Relaxed surfaces of Sr2SnS5 (P21212)

Miller indices refer to the conventional cell with roughly a = 11.8 Å, b = 15.8 Å, c = 4.1 Å. A slab's termination, or an adsorbate's site, needn't be the most stable one. Unless it was free, the lattice is the bulk crystal's, which may come from another functional.

A (041) slab (80 S, 16 Sn and 32 Sr atoms), relaxed in r2SCAN with the first 64 atoms held:
128
Lattice="11.7697 0 0 0 22.7784 0 0 0 29.2145" pbc="T T F"
Sr 2.916 2.876 12.305
Sr 1.443 8.526 12.34
Sr 2.968 14.121 12.444
Sr 4.442 19.853 12.4
S 4.306 0.204 12.533
S 0 4.283 12.512
S 2.939 5.906 12.455
S 1.579 11.495 12.627
S 2.946 17.112 12.632
S 5.885 3.89 12.891
S 11.169 6.236 12.902
S 4.545 9.008 12.938
S 1.34 20.432 12.904
Sn 11.023 12.219 12.966
S 6.486 17.546 12.979
Sn 0.746 18.043 13.1
Sn 6.631 0.516 13.269
S 0.601 1.013 13.391
Sn 5.139 6.34 13.403
S 10.43 9.551 13.432
S 5.284 12.323 13.468
S 0 14.669 13.478
S 7.225 20.905 13.465
S 8.83 1.447 13.737
S 7.464 7.064 13.742
S 10.191 18.355 13.836
Sr 8.853 4.438 13.925
S 8.824 12.653 13.914
S 5.885 14.277 13.857
Sr 7.328 10.033 14.029
Sr 10.326 21.485 13.969
Sr 8.801 15.683 14.064
Sr 1.443 5.573 15.185
Sr 4.442 16.9 15.246
Sr 2.916 22.702 15.15
S 2.939 2.954 15.3
Sr 2.968 11.168 15.289
S 0 1.33 15.358
S 4.306 20.029 15.378
S 1.579 8.543 15.472
S 2.946 14.159 15.478
S 5.885 0.937 15.736
S 11.169 3.284 15.747
S 1.34 17.479 15.75
S 4.545 6.055 15.783
Sn 11.023 9.266 15.811
S 6.486 14.593 15.824
Sn 0.746 15.091 15.946
Sn 6.631 20.341 16.114
Sn 5.139 3.387 16.249
S 0.601 20.839 16.236
S 10.43 6.598 16.277
S 5.284 9.37 16.313
S 0 11.716 16.324
S 7.225 17.953 16.31
S 7.464 4.111 16.588
S 8.83 21.273 16.582
S 5.885 11.324 16.702
S 10.191 15.403 16.682
Sr 8.853 1.485 16.771
S 8.824 9.7 16.759
Sr 10.326 18.532 16.814
Sr 7.328 7.08 16.875
Sr 8.801 12.73 16.91
S 10.32 14.271 7.441
S 0.81 6.648 7.766
S 4.453 3.235 9.485
Sr 3.077 6.075 9.465
S 3.211 9.253 9.51
Sr 1.175 11.383 9.51
Sr 4.174 0.238 9.611
Sn 10.818 14.51 9.64
S 3.131 20.11 9.639
S 0.125 6.976 9.653
Sr 2.771 17.1 9.724
S 1.515 14.417 9.876
S 11.279 8.979 9.98
S 1.33 0.434 10.209
S 5.968 6.723 10.221
S 8.741 4.262 10.507
S 5.234 15.367 10.487
Sn 0.838 20.822 10.53
Sn 6.573 3.325 10.62
S 0.635 3.872 10.594
S 10.311 12.201 10.609
S 0.15 18.169 10.574
S 7.116 0.906 10.668
Sn 5.29 8.971 10.65
S 7.351 10.18 10.753
S 10.181 21.285 10.796
Sr 8.892 7.378 10.908
Sr 10.344 1.624 11.001
S 9.152 15.616 11.039
S 5.965 17.25 10.973
Sr 7.454 13.114 11.244
Sr 9.006 18.556 11.165
Sr 1.569 2.492 17.97
Sr 3.121 19.829 18.049
Sr 4.459 13.982 18.213
S 0.081 21.135 18.241
S 3.267 22.769 18.176
Sr 3.007 8.229 18.307
S 4.296 17.099 18.418
S 1.466 5.426 18.461
S 1.231 14.701 18.547
S 4.426 3.406 18.606
Sn 11.175 6.635 18.564
S 6.52 11.734 18.621
Sn 0.688 12.281 18.595
S 6.035 20.215 18.64
S 11.119 0.239 18.728
S 2.856 11.344 18.708
Sn 6.723 17.563 18.684
S 0.083 8.883 18.994
S 7.214 15.172 19.005
S 5.394 6.627 19.235
S 7.4 1.19 19.339
Sr 8.656 21.285 19.49
Sn 4.933 1.096 19.574
S 6.009 8.63 19.561
Sr 10.059 15.368 19.604
S 9.016 18.274 19.576
Sr 7.06 4.223 19.704
S 9.096 6.353 19.704
Sr 8.962 9.532 19.749
S 10.338 12.371 19.73
S 6.695 8.958 21.449
S 4.435 1.335 21.773

A (041) slab (80 S, 16 Sn and 32 Sr atoms), relaxed in r2SCAN with the first 64 atoms held:
128
Lattice="11.7697 0 0 0 22.7784 0 0 0 29.2145" pbc="T T F"
Sr 2.916 2.876 12.305
Sr 1.443 8.526 12.34
Sr 2.968 14.121 12.444
Sr 4.442 19.853 12.4
S 4.306 0.204 12.533
S 0 4.283 12.512
S 2.939 5.906 12.455
S 1.579 11.495 12.627
S 2.946 17.112 12.632
S 5.885 3.89 12.891
S 11.169 6.236 12.902
S 4.545 9.008 12.938
S 1.34 20.432 12.904
Sn 11.023 12.219 12.966
S 6.486 17.546 12.979
Sn 0.746 18.043 13.1
Sn 6.631 0.516 13.269
S 0.601 1.013 13.391
Sn 5.139 6.34 13.403
S 10.43 9.551 13.432
S 5.284 12.323 13.468
S 0 14.669 13.478
S 7.225 20.905 13.465
S 8.83 1.447 13.737
S 7.464 7.064 13.742
S 10.191 18.355 13.836
Sr 8.853 4.438 13.925
S 8.824 12.653 13.914
S 5.885 14.277 13.857
Sr 7.328 10.033 14.029
Sr 10.326 21.485 13.969
Sr 8.801 15.683 14.064
Sr 1.443 5.573 15.185
Sr 4.442 16.9 15.246
Sr 2.916 22.702 15.15
S 2.939 2.954 15.3
Sr 2.968 11.168 15.289
S 0 1.33 15.358
S 4.306 20.029 15.378
S 1.579 8.543 15.472
S 2.946 14.159 15.478
S 5.885 0.937 15.736
S 11.169 3.284 15.747
S 1.34 17.479 15.75
S 4.545 6.055 15.783
Sn 11.023 9.266 15.811
S 6.486 14.593 15.824
Sn 0.746 15.091 15.946
Sn 6.631 20.341 16.114
Sn 5.139 3.387 16.249
S 0.601 20.839 16.236
S 10.43 6.598 16.277
S 5.284 9.37 16.313
S 0 11.716 16.324
S 7.225 17.953 16.31
S 7.464 4.111 16.588
S 8.83 21.273 16.582
S 5.885 11.324 16.702
S 10.191 15.403 16.682
Sr 8.853 1.485 16.771
S 8.824 9.7 16.759
Sr 10.326 18.532 16.814
Sr 7.328 7.08 16.875
Sr 8.801 12.73 16.91
S 0.824 6.708 7.773
S 4.496 3.239 9.46
Sr 3.093 6.099 9.475
S 3.279 9.162 9.489
Sr 4.31 0.284 9.607
Sr 1.537 11.545 9.647
S 2.968 20.154 9.592
S 0.145 7.101 9.654
S 1.385 14.576 9.709
Sr 3.04 17.044 9.781
S 11.365 9.123 9.962
S 4.338 12.735 9.951
S 1.48 0.715 10.216
S 6.002 6.676 10.297
S 4.912 14.743 10.274
S 8.776 4.269 10.502
Sn 6.596 3.373 10.621
S 0.632 3.944 10.582
S 10.451 12.562 10.626
Sn 0.986 21.19 10.579
S 7.144 0.924 10.682
Sn 5.339 8.957 10.662
S 0.01 17.639 10.732
S 10.348 21.275 10.652
S 7.451 10.081 10.804
Sn 11.124 15.102 10.842
Sr 8.964 7.418 10.918
S 6.005 17.872 10.941
Sr 10.378 1.713 11.018
S 8.817 15.672 10.974
Sr 7.166 13.01 11.108
Sr 8.829 18.655 11.264
Sr 2.945 19.73 17.951
Sr 1.281 2.597 18.107
Sr 4.493 13.893 18.196
S 2.933 22.713 18.241
Sr 3.079 8.188 18.297
S 0.12 20.512 18.274
Sn 5.239 0.504 18.373
S 1.566 5.525 18.411
S 1.26 14.682 18.533
S 5.895 20.746 18.483
S 4.566 3.044 18.588
Sn 11.224 6.649 18.553
S 6.517 11.662 18.633
Sn 0.711 12.233 18.593
S 4.463 17.11 18.563
Sn 6.871 17.194 18.636
S 2.891 11.337 18.712
S 10.797 0.863 18.941
S 0.117 8.931 18.917
S 7.365 14.891 18.998
S 10.223 2.871 19.264
S 5.48 6.483 19.253
Sr 8.924 21.34 19.434
S 7.27 1.03 19.505
Sr 7.422 4.061 19.567
S 6.03 8.505 19.561
Sr 10.195 15.322 19.607
S 8.853 18.231 19.622
S 9.163 6.444 19.725
Sr 8.978 9.507 19.739
S 10.381 12.367 19.754
S 6.709 8.898 21.441

A (010) slab (20 S, 4 Sn and 8 Sr atoms), relaxed in r2SCAN with the first 16 atoms held:
32
Lattice="4.1006 0 0 0 11.7697 0 0 0 31.2054" pbc="T T F"
S 2.074 7.225 12.017
S 4.033 4.306 12.787
Sr 2.007 10.326 12.782
Sn 0.218 6.631 13.534
S 4.045 0.601 13.967
Sr 1.95 2.916 14.477
S 3.973 8.83 14.517
S 1.082 0 15.603
S 1.627 5.885 15.603
S 3.973 2.939 16.688
Sr 1.95 8.853 16.728
S 4.045 11.169 17.239
Sn 0.218 5.139 17.672
Sr 2.007 1.443 18.423
S 4.033 7.464 18.418
S 2.074 4.545 19.188
S 1.903 10.96 7.683
S 4.095 6.163 9.022
Sr 2.025 8.166 9.1
Sn 3.759 11.718 9.079
S 0.98 2.096 9.263
Sr 2.081 4.652 10.412
S 4.073 9.908 10.645
S 2.159 1.302 10.77
S 2.151 10.306 19.572
S 0.021 1.394 20.839
Sr 2.072 7.321 20.883
Sn 0.08 10.764 20.966
S 0.002 5.385 21.949
Sr 2.048 3.369 22.198
S 0.072 9.037 22.484
S 4.099 4.506 23.863

A (101) slab (60 S, 12 Sn and 24 Sr atoms), relaxed in r2SCAN with the first 46 atoms held:
96
Lattice="12.4636 0 0 0 15.8054 0 0 0 29.4535" pbc="T T F"
S 9.002 14.169 11.968
Sr 3.533 5.082 12.338
S 3.442 12.22 12.286
S 9.885 5.087 12.406
Sr 5.02 1.125 12.704
S 11.234 1.086 12.669
S 1.866 7.903 12.737
S 8.06 0 12.844
Sr 4.905 9.028 12.877
S 11.156 8.988 12.912
S 0.041 12.99 13.175
Sr 6.393 12.985 13.243
S 6.484 4.317 13.295
S 0.924 6.267 13.613
Sn 0.733 2.069 13.719
S 2.059 9.539 14.009
S 3.023 2.815 14.214
Sr 9.119 2.82 14.192
S 7.602 7.903 14.158
S 9.015 11.488 14.177
Sn 2.143 13.736 14.21
S 4.333 14.72 14.607
Sr 10.529 14.68 14.623
S 4.243 6.817 14.846
Sr 10.512 6.777 14.83
Sn 6.434 5.834 15.243
S 5.554 10.718 15.239
S 0.975 0 15.295
S 12.025 3.585 15.277
Sr 11.922 10.723 15.261
S 6.518 1.636 15.445
Sn 7.844 9.972 15.734
S 7.653 14.169 15.84
Sr 2.184 5.082 16.211
S 2.093 12.22 16.158
S 8.536 5.087 16.278
S 9.885 1.086 16.541
Sr 3.671 1.125 16.577
S 0.516 7.903 16.61
S 6.711 0 16.716
Sr 3.556 9.028 16.749
S 9.807 8.988 16.784
S 11.156 12.99 17.048
Sr 5.044 12.985 17.115
S 5.135 4.317 17.167
S 12.038 6.267 17.486
S 9.155 1.596 7.668
S 10.131 14.14 8.058
S 0.305 1.241 8.663
Sr 6.564 1.675 8.969
S 9.271 15.791 8.952
S 1.597 12.933 9.198
S 7.936 4.222 9.523
Sr 7.978 12.829 9.511
Sn 1.918 1.97 10.161
Sr 10.445 2.718 10.216
S 4.141 2.833 10.182
S 5.541 14.681 10.221
S 9.025 7.867 10.279
S 10.441 11.455 10.371
Sn 3.291 13.868 10.522
Sr 11.85 14.664 10.466
S 5.474 6.869 11.013
Sr 11.657 6.785 11.137
Sn 7.689 5.883 11.239
S 6.872 10.746 11.322
Sr 0.738 10.904 11.405
S 0.821 3.72 11.455
S 7.874 1.683 11.615
S 2.238 15.796 11.727
Sn 9.156 9.929 11.763
Sn 11.885 2.026 17.69
S 6.339 7.894 17.726
S 0.703 9.586 17.838
Sr 7.839 3.001 18.049
S 7.756 11.623 17.999
S 1.705 2.843 18.132
Sn 0.888 13.786 18.214
Sr 9.383 14.688 18.317
S 3.103 14.771 18.441
Sn 5.286 5.965 18.932
Sr 9.19 6.761 18.988
S 10.599 3.552 19.083
S 3.036 6.778 19.233
Sr 10.595 10.621 19.238
S 12.016 15.77 19.175
Sn 6.658 9.873 19.293
S 4.436 10.735 19.272
Sr 0.599 4.927 19.943
S 0.64 12.124 19.93
S 6.979 5.03 20.256
S 11.769 7.888 20.501
Sr 2.013 9.578 20.485
S 8.271 9.144 20.79
S 10.909 6.237 21.395
S 11.886 9.498 21.785

A (110) slab (40 S, 8 Sn and 16 Sr atoms), relaxed in r2SCAN with the first 37 atoms held:
64
Lattice="4.1006 0 0 0 19.7063 0 0 0 34.2352" pbc="T T F"
Sn 3.882 1.905 12.045
Sr 2.007 5.63 12.001
S 3.973 7.914 12.165
Sr 2.151 17.722 12.17
S 2.074 14.22 12.813
Sn 0.218 12.649 13.242
S 0.068 3.892 13.464
S 2.474 0.691 13.879
S 1.627 10.544 13.879
S 0.068 17.196 14.295
Sn 0.218 8.439 14.516
S 2.074 6.868 14.946
Sr 2.151 3.367 15.588
S 3.973 13.174 15.593
Sn 3.882 19.184 15.713
Sr 2.007 15.459 15.757
S 4.033 9.229 16.827
S 0.128 1.58 16.89
Sr 1.95 11.415 16.932
S 0.055 5.159 17.14
S 2.026 18.322 17.095
Sr 2.094 7.33 18.072
S 4.045 15.73 18.104
S 3.019 4.206 18.599
S 1.082 14.059 18.599
Sr 2.094 1.082 19.126
S 4.045 12.388 19.094
S 0.055 3.253 20.058
S 2.026 9.796 20.103
S 0.128 6.832 20.308
Sr 1.95 16.703 20.266
S 4.033 18.889 20.371
Sr 2.007 12.659 21.441
Sn 3.882 8.934 21.485
Sr 2.151 5.045 21.61
S 3.973 14.944 21.605
S 2.074 1.543 22.253
S 0.032 18.236 7.439
S 4.089 8.881 8.668
S 3.032 17.019 8.689
Sr 2.134 0.226 8.878
S 1.066 7.153 9.003
S 4.065 5.564 9.685
Sr 2.052 13.867 9.992
S 0.002 16.081 10.274
S 1.989 2.689 10.657
Sr 1.954 9.562 10.779
S 4.07 11.916 10.783
S 0.107 19.44 10.897
Sn 0.04 19.635 22.723
S 0.039 10.949 22.898
S 2.017 17.902 23.092
S 2.458 7.687 23.234
S 0.047 4.578 23.715
Sn 4.01 14.904 24.062
S 1.967 13.464 24.401
Sr 2.1 10.067 24.914
Sr 2.074 2.875 24.97
S 4.097 0.638 25.302
Sn 3.849 6.504 25.325
Sr 2.027 18.26 25.85
S 4.066 16.214 26.03
S 0.071 8.649 26.363
S 1.918 5.498 26.506
